Relaxed crystal structures

Zr5Al3N (P63/mcm), relaxed in LDA:
{"group": "P6_3/mcm", "cell": {"a": 8.125, "c": 5.5}, "sites": [["Zr", "4d", "1/3", "2/3", 0], ["Zr", "6g", 0.2224, 0, 0.25], ["Al", "6g", 0.5974, 0, 0.25], ["N", "2b", 0, 0, 0]]}
